Relaxed structures: P-3m1 MgCl2(0001) on Fm-3m Rb2TeCl6(111)

4 cells of MgCl2(0001) on 1 of Rb2TeCl6(111), with [2-1-10] along [10-1]; the film is strained by −0.8% and −0.8% in the plane and +0.8% along its normal. The learned potential PET-MAD placed the film on the substrate, for up to three pairs of terminations. DFT then relaxed up to 6 Å on each side of the interface, with the rest of the substrate held and the rest of the film rigid, and the same atoms of each slab alone.

The interface (56 Cl, 16 Mg, 8 Rb and 4 Te atoms), relaxed in r2SCAN+rVV10:
84
Lattice="7.1728 0 0 -3.5864 6.2118 0 0 0 57.6" pbc="T T F"
Cl 1.83 1.064 6.837
Cl 5.35 1.055 6.843
Cl 3.591 4.108 6.827
Rb 0.004 4.142 7.108
Te 0.007 0.001 8.246
Cl 0.004 2.054 9.778
Rb 3.587 2.071 9.822
Cl -1.8 5.184 9.779
Cl 1.812 5.183 9.776
Rb 0 0 12.721
Cl -1.79 3.108 12.719
Cl 1.79 3.108 12.719
Cl 0 6.208 12.719
Te 3.586 2.071 14.186
Rb 0 4.141 15.65
Cl 1.79 1.033 15.652
Cl 5.383 1.033 15.652
Cl 3.586 4.145 15.652
Cl 0 2.067 18.575
Rb 3.586 2.071 18.578
Cl -1.796 5.178 18.575
Cl 1.796 5.178 18.575
Te 0 4.141 20.042
Rb 0 0 21.506
Cl 3.586 0.004 21.509
Cl 1.796 3.104 21.509
Cl 5.376 3.104 21.509
Cl 1.757 1.047 24.442
Cl 5.356 1.043 24.439
Rb -0.025 4.153 24.427
Cl 3.564 4.164 24.446
Te 7.141 0.019 25.95
Rb 3.554 2.091 27.185
Cl -0.039 2.133 27.352
Cl -1.791 5.183 27.365
Cl 1.726 5.176 27.357
Cl 7.111 0.048 30.439
Cl 3.525 0.062 30.414
Cl 1.742 3.146 30.415
Cl 5.305 3.146 30.414
Mg 1.725 1.081 31.81
Mg 5.323 1.08 31.811
Mg -0.062 4.189 31.782
Mg 3.523 4.195 31.809
Cl -0.063 2.131 33.184
Cl 3.524 2.119 33.187
Cl -1.846 5.218 33.182
Cl 1.72 5.218 33.183
Cl 3.52 0.052 36.287
Cl 7.106 0.052 36.287
Cl 1.726 3.158 36.287
Cl 5.313 3.158 36.287
Mg 1.726 1.087 37.665
Mg 5.313 1.087 37.665
Mg -0.067 4.193 37.665
Mg 3.52 4.193 37.665
Cl -0.067 2.123 39.042
Cl 3.519 2.123 39.042
Cl -1.86 5.228 39.042
Cl 1.726 5.228 39.042
Cl 3.52 0.052 42.181
Cl 7.106 0.052 42.181
Cl 1.726 3.158 42.181
Cl 5.313 3.158 42.181
Mg 1.726 1.087 43.558
Mg 5.313 1.087 43.558
Mg -0.067 4.193 43.558
Mg 3.52 4.193 43.558
Cl -0.067 2.123 44.936
Cl 3.519 2.123 44.936
Cl -1.86 5.228 44.936
Cl 1.726 5.228 44.936
Cl 3.515 0.046 48.033
Cl 7.102 0.046 48.033
Cl 1.722 3.152 48.033
Cl 5.308 3.152 48.033
Mg 1.72 1.081 49.408
Mg 5.307 1.081 49.408
Mg -0.073 4.187 49.408
Mg 3.514 4.187 49.408
Cl -0.07 2.117 50.795
Cl 3.517 2.117 50.795
Cl -1.863 5.223 50.795
Cl 1.723 5.223 50.795

The strained slab of P-3m1 MgCl2(0001) alone (32 Cl and 16 Mg atoms), relaxed in r2SCAN+rVV10:
48
Lattice="7.1728 0 0 -3.5864 6.2118 0 0 0 33.6" pbc="T T F"
Cl 3.51 0.06 6.623
Cl 7.096 0.06 6.627
Cl 1.717 3.165 6.628
Cl 5.303 3.166 6.625
Mg 1.717 1.096 8.011
Mg 5.302 1.097 8.011
Mg -0.078 4.203 8.012
Mg 3.51 4.203 8.012
Cl -0.075 2.129 9.387
Cl 3.51 2.129 9.388
Cl -1.87 5.237 9.389
Cl 1.717 5.237 9.387
Cl 3.516 0.057 12.469
Cl 7.103 0.057 12.469
Cl 1.723 3.162 12.469
Cl 5.309 3.162 12.469
Mg 1.723 1.092 13.847
Mg 5.309 1.092 13.847
Mg -0.07 4.198 13.847
Mg 3.516 4.198 13.847
Cl -0.07 2.127 15.224
Cl 3.516 2.127 15.224
Cl -1.864 5.233 15.224
Cl 1.723 5.233 15.224
Cl 3.516 0.057 18.363
Cl 7.103 0.057 18.363
Cl 1.723 3.162 18.363
Cl 5.309 3.162 18.363
Mg 1.723 1.092 19.74
Mg 5.309 1.092 19.74
Mg -0.07 4.198 19.74
Mg 3.516 4.198 19.74
Cl -0.07 2.127 21.117
Cl 3.516 2.127 21.117
Cl -1.864 5.233 21.117
Cl 1.723 5.233 21.117
Cl 3.512 0.05 24.215
Cl 7.098 0.05 24.215
Cl 1.719 3.156 24.215
Cl 5.305 3.156 24.215
Mg 1.717 1.085 25.59
Mg 5.303 1.085 25.59
Mg -0.076 4.191 25.59
Mg 3.51 4.191 25.59
Cl -0.073 2.122 26.977
Cl 3.513 2.122 26.977
Cl -1.867 5.227 26.977
Cl 1.72 5.227 26.977
